Relaxed surfaces of TaNb4C5 (Immm)

Miller indices refer to the conventional cell with roughly a = 3.2 Å, b = 4.5 Å, c = 16.0 Å. A slab's termination, or an adsorbate's site, needn't be the most stable one. Unless it was free, the lattice is the bulk crystal's, which may come from another functional.

A (105) slab (20 C, 16 Nb and 4 Ta atoms), relaxed in r2SCAN:
40
Lattice="4.4788 0 0 -2.2394 11.1936 0 0 0 21.6451" pbc="T T F"
C 2.239 0.002 7.427
C 0 2.223 7.432
C 2.239 4.479 7.428
C 0 6.722 7.431
C 2.239 8.975 7.454
Ta 0 0.003 7.607
Nb 2.239 2.245 7.606
Nb 0 4.479 7.603
Nb 2.239 6.717 7.617
Nb 0 8.958 7.609
C 2.239 2.247 9.648
C 0 4.474 9.64
C 0 8.959 9.649
C 2.239 11.183 9.639
C 2.239 6.735 9.67
Nb 2.239 0.016 9.786
Nb 0 2.237 9.775
Nb 2.239 4.489 9.764
Nb 0 6.708 9.767
Ta 2.239 8.956 9.775
Nb 2.239 2.248 11.87
Nb 0 4.469 11.859
Ta 2.239 6.723 11.87
Nb 0 8.971 11.878
Nb 2.239 11.19 11.881
C 2.239 0.011 12.005
C 0 2.238 11.998
C 2.239 4.496 12.006
C 0 6.72 11.996
C 2.239 8.944 11.975
Nb 2.239 0.006 14.042
Nb 0 2.24 14.039
Ta 2.239 4.483 14.038
Nb 0 6.721 14.036
Nb 2.239 8.962 14.028
C 0 0.006 14.217
C 2.239 2.262 14.213
C 0 4.483 14.218
C 2.239 6.704 14.191
C 0 8.957 14.214

A (105) slab with H added as an adsorbate (40 C, 1 H, 32 Nb and 8 Ta atoms), relaxed in r2SCAN with the first 40 atoms held:
81
Lattice="8.9576 0 0 -2.2394 11.1936 0 0 0 21.6451" pbc="T T F"
C 2.239 0.002 6.177
C 6.718 0.002 6.177
C 0 2.223 6.182
C 4.479 2.223 6.182
C 2.239 4.479 6.178
C 6.718 4.479 6.178
C 0 6.722 6.181
C 4.479 6.722 6.181
C 2.239 8.975 6.204
C 6.718 8.975 6.204
Ta 0 0.003 6.357
Ta 4.479 0.003 6.357
Nb 2.239 2.245 6.356
Nb 6.718 2.245 6.356
Nb 0 4.479 6.353
Nb 4.479 4.479 6.353
Nb 2.239 6.717 6.367
Nb 6.718 6.717 6.367
Nb 0 8.958 6.359
Nb 4.479 8.958 6.359
C 2.239 2.247 8.398
C 6.718 2.247 8.398
C 0 4.474 8.39
C 4.479 4.474 8.39
C 2.239 6.735 8.42
C 6.718 6.735 8.42
C 0 8.959 8.399
C 4.479 8.959 8.399
C 2.239 11.183 8.389
C 6.718 11.183 8.389
Nb 2.239 0.016 8.536
Nb 6.718 0.016 8.536
Nb 0 2.237 8.525
Nb 4.479 2.237 8.525
Nb 2.239 4.489 8.514
Nb 6.718 4.489 8.514
Nb 0 6.708 8.517
Nb 4.479 6.708 8.517
Ta 2.239 8.956 8.525
Ta 6.718 8.956 8.525
Nb 4.495 0.009 10.626
Nb 6.717 2.229 10.615
Nb 2.244 2.316 10.636
Nb 0.072 4.471 10.625
Nb 4.407 4.468 10.625
Ta 2.235 6.663 10.636
Ta 6.721 6.733 10.615
Nb -0.014 8.965 10.622
Nb 4.493 8.991 10.628
Nb 6.701 11.176 10.632
C 2.24 4.499 10.739
C 6.718 4.494 10.749
C 2.236 8.935 10.725
C 6.721 8.94 10.732
C 2.243 0.021 10.752
C 6.715 0.013 10.763
C 0 2.238 10.756
C 4.481 2.243 10.759
C -0.002 6.718 10.757
C 4.48 6.722 10.753
Nb 2.244 0.007 12.782
Nb 6.715 0.002 12.805
Nb -0.007 2.235 12.795
Nb 4.489 2.236 12.8
Ta 6.718 4.484 12.771
Nb -0.009 6.726 12.797
Nb 4.485 6.729 12.791
Nb 2.233 8.961 12.77
Nb 6.722 8.965 12.788
C 2.238 2.253 12.947
C 2.241 6.718 12.925
C 6.718 6.703 12.943
C 0 0.006 12.967
C 4.478 0.009 12.966
C 6.719 2.264 12.965
C -0.009 4.482 12.955
Ta 2.24 4.48 12.984
C 4.488 4.484 12.955
C 0.001 8.957 12.962
C 4.478 8.959 12.963
H 2.241 4.5 14.798

A (105) slab with H added as an adsorbate (40 C, 1 H, 32 Nb and 8 Ta atoms), relaxed in r2SCAN with the first 40 atoms held:
81
Lattice="8.9576 0 0 -2.2394 11.1936 0 0 0 21.6451" pbc="T T F"
C 2.239 0.002 6.177
C 6.718 0.002 6.177
C 0 2.223 6.182
C 4.479 2.223 6.182
C 2.239 4.479 6.178
C 6.718 4.479 6.178
C 0 6.722 6.181
C 4.479 6.722 6.181
C 2.239 8.975 6.204
C 6.718 8.975 6.204
Ta 0 0.003 6.357
Ta 4.479 0.003 6.357
Nb 2.239 2.245 6.356
Nb 6.718 2.245 6.356
Nb 0 4.479 6.353
Nb 4.479 4.479 6.353
Nb 2.239 6.717 6.367
Nb 6.718 6.717 6.367
Nb 0 8.958 6.359
Nb 4.479 8.958 6.359
C 2.239 2.247 8.398
C 6.718 2.247 8.398
C 0 4.474 8.39
C 4.479 4.474 8.39
C 2.239 6.735 8.42
C 6.718 6.735 8.42
C 0 8.959 8.399
C 4.479 8.959 8.399
C 2.239 11.183 8.389
C 6.718 11.183 8.389
Nb 2.239 0.016 8.536
Nb 6.718 0.016 8.536
Nb 0 2.237 8.525
Nb 4.479 2.237 8.525
Nb 2.239 4.489 8.514
Nb 6.718 4.489 8.514
Nb 0 6.708 8.517
Nb 4.479 6.708 8.517
Ta 2.239 8.956 8.525
Ta 6.718 8.956 8.525
Nb 0.002 0.016 10.629
Nb 2.224 2.239 10.614
Nb 6.736 2.258 10.62
Nb -0.011 4.452 10.608
Nb 4.491 4.477 10.602
Ta 6.715 6.715 10.616
Ta 2.243 6.776 10.638
Nb 0.073 8.975 10.644
Nb 4.406 8.973 10.645
Nb 2.236 11.129 10.646
C 4.477 2.23 10.748
C 2.239 8.942 10.711
C 6.718 8.948 10.721
C 2.238 0.008 10.767
C 6.72 0.011 10.764
C 0.004 2.238 10.758
C 2.243 4.504 10.755
C 6.716 4.498 10.764
C -0.002 6.72 10.756
C 4.481 6.724 10.759
Nb 2.232 0.008 12.806
Nb 6.727 0.01 12.801
Nb 0.005 2.243 12.802
Nb 4.478 2.241 12.78
Ta 2.244 4.487 12.782
Ta 6.715 4.483 12.798
Nb -0.007 6.718 12.792
Nb 4.484 6.72 12.799
Nb 6.718 8.962 12.762
C 2.24 6.692 12.93
C 6.72 6.706 12.943
C 0 0.007 12.969
C 4.479 0.016 12.961
C 2.241 2.262 12.963
C 6.717 2.264 12.964
C 0.001 4.482 12.969
C 4.478 4.484 12.967
C -0.008 8.956 12.952
Nb 2.238 8.964 12.966
C 4.488 8.958 12.951
H 2.242 8.927 14.789

A (105) slab (40 C, 32 Nb and 8 Ta atoms), relaxed in HSE06+D4 with the first 40 atoms held:
80
Lattice="8.9576 0 0 -2.2394 11.1936 0 0 0 21.6451" pbc="T T F"
C 2.239 0.002 6.177
C 6.718 0.002 6.177
C 0 2.223 6.182
C 4.479 2.223 6.182
C 2.239 4.479 6.178
C 6.718 4.479 6.178
C 0 6.722 6.181
C 4.479 6.722 6.181
C 2.239 8.975 6.204
C 6.718 8.975 6.204
Ta 0 0.003 6.357
Ta 4.479 0.003 6.357
Nb 2.239 2.245 6.356
Nb 6.718 2.245 6.356
Nb 0 4.479 6.353
Nb 4.479 4.479 6.353
Nb 2.239 6.717 6.367
Nb 6.718 6.717 6.367
Nb 0 8.958 6.359
Nb 4.479 8.958 6.359
C 2.239 2.247 8.398
C 6.718 2.247 8.398
C 0 4.474 8.39
C 4.479 4.474 8.39
C 2.239 6.735 8.42
C 6.718 6.735 8.42
C 0 8.959 8.399
C 4.479 8.959 8.399
C 2.239 11.183 8.389
C 6.718 11.183 8.389
Nb 2.239 0.016 8.536
Nb 6.718 0.016 8.536
Nb 0 2.237 8.525
Nb 4.479 2.237 8.525
Nb 2.239 4.489 8.514
Nb 6.718 4.489 8.514
Nb 0 6.708 8.517
Nb 4.479 6.708 8.517
Ta 2.239 8.956 8.525
Ta 6.718 8.956 8.525
Nb 0 0.002 10.599
Nb 4.479 0.002 10.599
Nb 2.237 2.235 10.585
Nb 6.716 2.235 10.585
Nb 0 4.467 10.576
Nb 4.478 4.467 10.576
Ta 2.241 6.725 10.59
Ta 6.72 6.725 10.59
Nb 0.002 8.977 10.595
Nb 4.48 8.977 10.595
C 2.239 0.007 10.72
C 6.718 0.007 10.72
C -0.001 2.24 10.712
C 4.478 2.24 10.712
C 2.239 4.489 10.717
C 6.718 4.489 10.717
C 0.001 6.721 10.713
C 4.479 6.721 10.713
C 2.24 8.95 10.7
C 6.719 8.95 10.7
Nb 2.239 0.001 12.736
Nb 6.718 0.001 12.736
Nb 0 2.237 12.731
Nb 4.479 2.237 12.731
Ta 2.239 4.48 12.738
Ta 6.718 4.48 12.738
Nb 0 6.724 12.732
Nb 4.479 6.724 12.732
Nb 2.24 8.964 12.726
Nb 6.719 8.964 12.726
C 0 0.007 12.913
C 4.479 0.007 12.913
C 2.24 2.255 12.907
C 6.719 2.255 12.907
C 0 4.48 12.917
C 4.479 4.48 12.917
C 2.239 6.707 12.899
C 6.718 6.707 12.899
C 0 8.957 12.91
C 4.479 8.957 12.91

A (105) slab with H added as an adsorbate (40 C, 1 H, 32 Nb and 8 Ta atoms), relaxed in HSE06+D4 with the first 40 atoms held:
81
Lattice="8.9576 0 0 -2.2394 11.1936 0 0 0 21.6451" pbc="T T F"
C 2.239 0.002 6.177
C 6.718 0.002 6.177
C 0 2.223 6.182
C 4.479 2.223 6.182
C 2.239 4.479 6.178
C 6.718 4.479 6.178
C 0 6.722 6.181
C 4.479 6.722 6.181
C 2.239 8.975 6.204
C 6.718 8.975 6.204
Ta 0 0.003 6.357
Ta 4.479 0.003 6.357
Nb 2.239 2.245 6.356
Nb 6.718 2.245 6.356
Nb 0 4.479 6.353
Nb 4.479 4.479 6.353
Nb 2.239 6.717 6.367
Nb 6.718 6.717 6.367
Nb 0 8.958 6.359
Nb 4.479 8.958 6.359
C 2.239 2.247 8.398
C 6.718 2.247 8.398
C 0 4.474 8.39
C 4.479 4.474 8.39
C 2.239 6.735 8.42
C 6.718 6.735 8.42
C 0 8.959 8.399
C 4.479 8.959 8.399
C 2.239 11.183 8.389
C 6.718 11.183 8.389
Nb 2.239 0.016 8.536
Nb 6.718 0.016 8.536
Nb 0 2.237 8.525
Nb 4.479 2.237 8.525
Nb 2.239 4.489 8.514
Nb 6.718 4.489 8.514
Nb 0 6.708 8.517
Nb 4.479 6.708 8.517
Ta 2.239 8.956 8.525
Ta 6.718 8.956 8.525
Nb 4.5 0.007 10.591
Nb 6.723 2.227 10.582
Nb 2.238 2.319 10.6
Nb 0.074 4.466 10.595
Nb 4.405 4.475 10.595
Ta 2.239 6.66 10.606
Ta 6.713 6.731 10.588
Nb -0.015 8.97 10.588
Nb 4.495 8.991 10.598
Nb 6.696 11.182 10.601
C 2.243 0.022 10.715
C 6.714 0.014 10.723
C 0.001 2.237 10.717
C 4.482 2.243 10.718
C 2.239 4.494 10.701
C 6.718 4.49 10.708
C -0.004 6.719 10.72
C 4.479 6.725 10.718
C 2.235 8.939 10.696
C 6.724 8.945 10.703
Nb 2.247 0.004 12.722
Nb 6.711 0 12.744
Nb -0.007 2.233 12.736
Nb 4.489 2.236 12.736
Ta 6.718 4.482 12.722
Nb -0.012 6.727 12.738
Nb 4.487 6.733 12.737
Nb 2.23 8.966 12.717
Nb 6.727 8.969 12.733
C 0.001 0.008 12.911
C 4.48 0.01 12.912
C 2.239 2.245 12.888
C 6.72 2.256 12.908
C -0.012 4.483 12.902
Ta 2.24 4.48 12.917
C 4.489 4.481 12.902
C 2.24 6.727 12.879
C 6.716 6.709 12.899
C 0 8.959 12.909
C 4.476 8.961 12.908
H 2.234 4.497 14.73
